Relaxed structures: I4/mmm TiAl3(001) on Fm-3m PbS(100)

5 cells of TiAl3(001) on 4 of PbS(100), with [2-10] along [011]; the film is strained by −1.5% and −1.5% in the plane and +0.6% along its normal. The learned potential PET-MAD placed the film on the substrate, for up to three pairs of terminations. DFT then relaxed up to 6 Å on each side of the interface, with the rest of the substrate held and the rest of the film rigid, and the same atoms of each slab alone.

The strained slab of I4/mmm TiAl3(001) alone (45 Al and 15 Ti atoms), relaxed in r2SCAN+rVV10:
60
Lattice="8.4066 0 0 0 8.4066 0 0 0 24" pbc="T T F"
Al 3.571 1.676 6.59
Al 6.933 3.357 6.59
Al 1.889 5.038 6.59
Al 5.252 6.72 6.59
Al 0.208 8.401 6.59
Ti 6.093 0.835 6.722
Ti 1.048 2.516 6.722
Ti 4.411 4.198 6.722
Ti 7.774 5.879 6.722
Ti 2.73 7.56 6.722
Al 1.889 0.835 8.822
Al 7.774 1.675 8.822
Al 5.252 2.516 8.822
Al 2.73 3.357 8.822
Al 0.208 4.197 8.822
Al 6.093 5.038 8.822
Al 3.571 5.879 8.822
Al 1.049 6.72 8.822
Al 6.933 7.56 8.822
Al 4.411 8.401 8.822
Al 6.093 0.835 10.953
Ti 3.571 1.675 11
Al 1.049 2.516 10.953
Ti 6.933 3.357 11
Al 4.411 4.197 10.953
Ti 1.889 5.038 11
Al 7.774 5.879 10.953
Ti 5.252 6.719 11.001
Al 2.73 7.56 10.953
Ti 0.208 8.401 11
Al 1.889 0.834 13.124
Al 7.774 1.675 13.126
Al 5.252 2.516 13.124
Al 2.73 3.357 13.126
Al 0.208 4.197 13.124
Al 6.092 5.038 13.126
Al 3.571 5.878 13.124
Al 1.048 6.719 13.126
Al 6.933 7.56 13.124
Al 4.411 8.401 13.126
Al 3.57 1.676 15.23
Al 6.933 3.358 15.23
Al 1.889 5.039 15.23
Al 5.251 6.72 15.23
Al 0.207 8.402 15.23
Ti 6.094 0.835 15.282
Ti 1.05 2.517 15.282
Ti 4.412 4.198 15.282
Ti 7.775 5.879 15.282
Ti 2.731 7.561 15.282
Al 7.772 1.679 17.348
Al 2.728 3.36 17.348
Al 6.09 5.041 17.348
Al 1.046 6.723 17.348
Al 4.409 8.404 17.348
Al 1.887 0.839 17.35
Al 5.25 2.52 17.35
Al 0.206 4.201 17.35
Al 3.568 5.883 17.35
Al 6.931 7.564 17.35

The interface (45 Al, 32 Pb, 32 S and 15 Ti atoms), relaxed in r2SCAN+rVV10:
124
Lattice="8.4066 0 0 0 8.4066 0 0 0 48" pbc="T T F"
Pb 2.106 2.104 6.727
Pb 6.309 2.104 6.727
Pb 2.106 6.307 6.727
Pb 6.309 6.307 6.727
S 0.006 0.008 6.773
S 4.209 0.008 6.773
S 0.006 4.211 6.773
S 4.209 4.211 6.773
S 2.107 2.099 9.504
S 6.31 2.099 9.504
Pb 0.003 4.201 9.548
Pb 4.206 4.201 9.548
S 2.107 6.302 9.504
S 6.31 6.302 9.504
Pb 0.003 8.404 9.548
Pb 4.206 8.404 9.548
S 0 0 12.657
S 4.203 0 12.657
Pb 2.102 2.102 12.657
Pb 6.305 2.102 12.657
S 0 4.203 12.657
S 4.203 4.203 12.657
Pb 2.102 6.305 12.657
Pb 6.305 6.305 12.657
Pb 0 0 15.629
Pb 4.203 0 15.629
S 2.102 2.102 15.629
S 6.305 2.102 15.629
Pb 0 4.203 15.629
Pb 4.203 4.203 15.629
S 2.102 6.305 15.629
S 6.305 6.305 15.629
S 0 0 18.601
S 4.203 0 18.601
Pb 2.102 2.102 18.601
Pb 6.305 2.102 18.601
S 0 4.203 18.601
S 4.203 4.203 18.601
Pb 2.102 6.305 18.601
Pb 6.305 6.305 18.601
Pb 0 0 21.573
Pb 4.203 0 21.573
S 2.102 2.102 21.573
S 6.305 2.102 21.573
Pb 0 4.203 21.573
Pb 4.203 4.203 21.573
S 2.102 6.305 21.573
S 6.305 6.305 21.573
S 4.246 0.025 24.45
Pb 2.084 2.095 24.429
Pb 6.256 2.092 24.45
S 0.023 4.238 24.437
S 4.239 4.189 24.449
Pb 2.055 6.293 24.449
Pb 6.296 6.3 24.426
S 0.025 8.371 24.434
S 1.952 2.05 27.251
Pb 3.933 0.093 27.796
Pb 8.385 0.075 27.79
Pb 3.904 4.036 27.802
Pb 8.379 4.019 27.796
S 6.135 2.052 28.079
S 1.929 6.256 28.08
S 6.149 6.256 29.073
Al 6.152 2.05 30.441
Al 1.947 6.253 30.441
Al 2.821 0.407 30.607
Al 0.307 1.175 30.599
Al 3.591 2.921 30.608
Al 1.076 3.691 30.601
Al 7.037 4.575 30.715
Al 4.473 5.367 30.715
Al 7.829 7.137 30.715
Al 5.266 7.93 30.715
Ti 6.966 0.393 32.604
Ti 1.948 2.049 32.632
Ti 5.337 3.705 32.605
Ti 0.292 5.438 32.605
Ti 3.604 7.067 32.605
Al 4.444 1.208 32.714
Al 7.86 2.89 32.712
Al 2.789 4.544 32.714
Al 1.107 7.96 32.712
Al 6.152 6.253 32.75
Al 2.785 0.365 34.797
Al 0.265 1.212 34.796
Al 6.152 2.049 34.796
Al 3.632 2.885 34.797
Al 1.112 3.732 34.797
Al 6.991 4.57 34.796
Al 4.47 5.413 34.796
Al 1.949 6.252 34.796
Al 7.834 7.091 34.796
Al 5.313 7.934 34.796
Ti 4.471 1.208 36.917
Ti 7.834 2.89 36.917
Ti 2.79 4.571 36.917
Ti 6.152 6.252 36.917
Ti 1.108 7.934 36.917
Al 6.991 0.368 36.978
Al 1.947 2.049 36.978
Al 5.31 3.73 36.978
Al 0.266 5.412 36.978
Al 3.628 7.093 36.978
Al 2.786 0.37 39.124
Al 0.268 1.21 39.125
Al 6.149 2.051 39.124
Al 3.63 2.892 39.125
Al 1.105 3.732 39.124
Al 6.993 4.573 39.125
Al 4.467 5.414 39.124
Al 1.949 6.254 39.125
Al 7.83 7.095 39.124
Al 5.312 7.936 39.125
Ti 6.992 0.37 41.192
Ti 1.948 2.051 41.192
Ti 5.311 3.732 41.192
Ti 0.267 5.414 41.192
Ti 3.63 7.095 41.192
Al 4.469 1.211 41.286
Al 7.832 2.892 41.286
Al 2.788 4.574 41.286
Al 6.151 6.255 41.286
Al 1.106 7.936 41.286

The strained slab of I4/mmm TiAl3(001) alone (45 Al and 15 Ti atoms), relaxed in r2SCAN+rVV10:
60
Lattice="8.4066 0 0 0 8.4066 0 0 0 24" pbc="T T F"
Al 2.794 0.368 6.672
Al 0.272 1.208 6.672
Al 6.157 2.049 6.672
Al 3.634 2.89 6.672
Al 1.113 3.73 6.672
Al 6.997 4.571 6.672
Al 4.475 5.412 6.672
Al 1.953 6.252 6.672
Al 7.838 7.093 6.672
Al 5.315 7.934 6.672
Ti 6.997 0.367 8.692
Ti 1.953 2.049 8.692
Ti 5.316 3.73 8.692
Ti 0.272 5.411 8.692
Ti 3.634 7.093 8.692
Al 4.475 1.208 8.78
Al 7.838 2.889 8.78
Al 2.794 4.571 8.78
Al 6.156 6.252 8.78
Al 1.112 7.933 8.78
Al 2.793 0.367 10.863
Al 0.271 1.208 10.863
Al 6.156 2.048 10.863
Al 3.634 2.89 10.863
Al 1.112 3.73 10.863
Al 6.997 4.571 10.863
Al 4.474 5.411 10.863
Al 1.953 6.252 10.863
Al 7.837 7.092 10.863
Al 5.315 7.934 10.863
Al 6.995 0.367 13.042
Ti 4.475 1.208 12.981
Al 1.951 2.048 13.042
Ti 7.837 2.889 12.981
Al 5.314 3.73 13.042
Ti 2.793 4.57 12.981
Al 0.27 5.411 13.042
Ti 6.156 6.252 12.981
Al 3.632 7.092 13.042
Ti 1.112 7.933 12.981
Al 2.79 0.369 15.188
Al 0.271 1.21 15.189
Al 6.152 2.05 15.188
Al 3.634 2.891 15.189
Al 1.109 3.732 15.188
Al 6.997 4.572 15.189
Al 4.471 5.413 15.188
Al 1.953 6.254 15.189
Al 7.834 7.094 15.188
Al 5.315 7.935 15.189
Ti 6.996 0.369 17.256
Al 4.473 1.21 17.35
Ti 1.952 2.05 17.256
Al 7.835 2.892 17.35
Ti 5.315 3.732 17.256
Al 2.792 4.573 17.35
Ti 0.271 5.413 17.256
Al 6.154 6.254 17.35
Ti 3.633 7.094 17.256
Al 1.11 7.936 17.35
